Relaxed crystal structures

SrGeIrO6 (P312), relaxed in r2SCAN:
{"group": "P312", "cell": {"a": 5.082, "c": 5.402}, "sites": [["Sr", "1a", 0, 0, 0], ["Ge", "1d", "1/3", "2/3", 0.5], ["Ir", "1f", "2/3", "1/3", 0.5], ["O", "6l", 0.3737, -0.0042, 0.3048]]}

SrTiIrO6 (P312), relaxed in r2SCAN:
{"group": "P312", "cell": {"a": 5.158, "c": 5.371}, "sites": [["Sr", "1a", 0, 0, 0], ["Ti", "1d", "1/3", "2/3", 0.5], ["Ir", "1f", "2/3", "1/3", 0.5], ["O", "6l", 0.3787, 0.0051, 0.3004]]}

Rb2TiIr3O12 (R-3m), relaxed in r2SCAN:
{"group": "R-3m", "cell": {"a": 7.135, "c": 17.674}, "sites": [["Rb", "6c", 0, 0, 0.3747], ["Ti", "3a", 0, 0, 0], ["Ir", "9d", 0.5, 0, 0.5], ["O", "18h", 0.1307, -0.1307, 0.1898], ["O", "18h", -0.1264, 0.1264, 0.0642]]}

KBiIrO6 (P312), relaxed in r2SCAN:
{"group": "P312", "cell": {"a": 5.436, "c": 5.875}, "sites": [["K", "1a", 0, 0, 0], ["Bi", "1d", "1/3", "2/3", 0.5], ["Ir", "1f", "2/3", "1/3", 0.5], ["O", "6l", 0.3924, 0.0309, 0.3125]]}

Fe2InIrO6 (P-3m1), relaxed in r2SCAN:
{"group": "P-3m1", "cell": {"a": 3.269, "c": 12.219}, "sites": [["In", "1a", 0, 0, 0], ["Ir", "1b", 0, 0, 0.5], ["Fe", "2d", "1/3", "2/3", 0.2543], ["O", "2c", 0, 0, 0.2554], ["O", "2d", "1/3", "2/3", 0.0888], ["O", "2d", "1/3", "2/3", 0.4251]]}

Fe2ScIrO6 (P-3m1), relaxed in r2SCAN:
{"group": "P-3m1", "cell": {"a": 3.255, "c": 12.039}, "sites": [["Sc", "1a", 0, 0, 0], ["Ir", "1b", 0, 0, 0.5], ["Fe", "2d", "1/3", "2/3", 0.25], ["O", "2c", 0, 0, 0.2511], ["O", "2d", "1/3", "2/3", 0.0835], ["O", "2d", "1/3", "2/3", 0.4235]]}

CuFeScIrO5 (P3m1), relaxed in r2SCAN:
{"group": "P3m1", "cell": {"a": 3.239, "c": 11.605}, "sites": [["Sc", "1a", 0, 0, 0], ["O", "1b", "1/3", "2/3", 0.087], ["Fe", "1b", "1/3", "2/3", 0.2605], ["O", "1a", 0, 0, 0.262], ["O", "1b", "1/3", "2/3", 0.4408], ["Ir", "1a", 0, 0, 0.5205], ["O", "1c", "2/3", "1/3", 0.5986], ["Cu", "1c", "2/3", "1/3", 0.7564], ["O", "1c", "2/3", "1/3", 0.913]]}

FeScGaIrO6 (P3m1), relaxed in r2SCAN:
{"group": "P3m1", "cell": {"a": 3.251, "c": 11.948}, "sites": [["Sc", "1a", 0, 0, 0], ["O", "1b", "1/3", "2/3", 0.0843], ["Fe", "1b", "1/3", "2/3", 0.2522], ["O", "1a", 0, 0, 0.2534], ["O", "1b", "1/3", "2/3", 0.4271], ["Ir", "1a", 0, 0, 0.5044], ["O", "1c", "2/3", "1/3", 0.5827], ["Ga", "1c", "2/3", "1/3", 0.7517], ["O", "1a", 0, 0, 0.7535], ["O", "1c", "2/3", "1/3", 0.9159]]}

FeScGaIrO6 (P31m), relaxed in r2SCAN:
{"group": "P31m", "cell": {"a": 5.63, "c": 11.942}, "sites": [["Ir", "1a", 0, 0, 0], ["Sc", "2b", "1/3", "2/3", -0.0011], ["O", "3c", 0.3244, 0, 0.083], ["Fe", "3c", 0.3336, 0, 0.2513], ["O", "1a", 0, 0, 0.2714], ["O", "2b", "1/3", "2/3", 0.2448], ["O", "3c", 0.3492, 0, 0.4223], ["Sc", "1a", 0, 0, 0.4959], ["Ir", "2b", "1/3", "2/3", 0.504], ["O", "3c", 0.6608, 0, 0.5848], ["Ga", "3c", 0.6672, 0, 0.7504], ["O", "1a", 0, 0, 0.7398], ["O", "2b", "1/3", "2/3", 0.7592], ["O", "3c", 0.6742, 0, 0.916]]}

NaIrO2 (R-3m), relaxed in r2SCANh:
{"group": "R-3m", "cell": {"a": 3.197, "c": 14.87}, "sites": [["Ir", "3a", 0, 0, 0], ["Na", "3b", 0, 0, 0.5], ["O", "6c", 0, 0, 0.2691]]}

Na3FeSc2Ir2O9 (P-6m2), relaxed in r2SCAN:
{"group": "P-6m2", "cell": {"a": 3.228, "c": 21.329}, "sites": [["Fe", "1c", "1/3", "2/3", 0], ["O", "1a", 0, 0, 0], ["O", "2h", "1/3", "2/3", 0.0944], ["Sc", "2g", 0, 0, 0.1417], ["O", "2i", "2/3", "1/3", 0.1928], ["Na", "2h", "1/3", "2/3", 0.2672], ["O", "2g", 0, 0, 0.3386], ["Ir", "2i", "2/3", "1/3", 0.3828], ["O", "2h", "1/3", "2/3", 0.4266], ["Na", "1b", 0, 0, 0.5]]}

Na3FeSc2Ir2O9 (P63/mmc), relaxed in r2SCAN:
{"group": "P6_3/mmc", "cell": {"a": 3.227, "c": 42.539}, "sites": [["Fe", "2c", "1/3", "2/3", 0.25], ["O", "2b", 0, 0, 0.25], ["O", "4f", "1/3", "2/3", 0.2027], ["Sc", "4e", 0, 0, 0.1789], ["O", "4f", "1/3", "2/3", 0.6533], ["Na", "4f", "1/3", "2/3", 0.116], ["O", "4e", 0, 0, 0.0802], ["Ir", "4f", "1/3", "2/3", 0.558], ["O", "4f", "1/3", "2/3", 0.0358], ["Na", "2a", 0, 0, 0]]}

Na3FeSc2Ir2O9 (R3m), relaxed in r2SCAN:
{"group": "R3m", "cell": {"a": 3.223, "c": 63.996}, "sites": [["Fe", "3a", 0, 0, 0.6664], ["O", "3a", 0, 0, 0.0001], ["O", "3a", 0, 0, 0.698], ["Sc", "3a", 0, 0, 0.047], ["O", "3a", 0, 0, 0.3975], ["Na", "3a", 0, 0, 0.7555], ["O", "3a", 0, 0, 0.1127], ["Ir", "3a", 0, 0, 0.4608], ["O", "3a", 0, 0, 0.809], ["Na", "3a", 0, 0, 0.166], ["O", "3a", 0, 0, 0.5233], ["Ir", "3a", 0, 0, 0.8714], ["O", "3a", 0, 0, 0.2195], ["Na", "3a", 0, 0, 0.5765], ["O", "3a", 0, 0, 0.9348], ["Sc", "3a", 0, 0, 0.285], ["O", "3a", 0, 0, 0.6346]]}
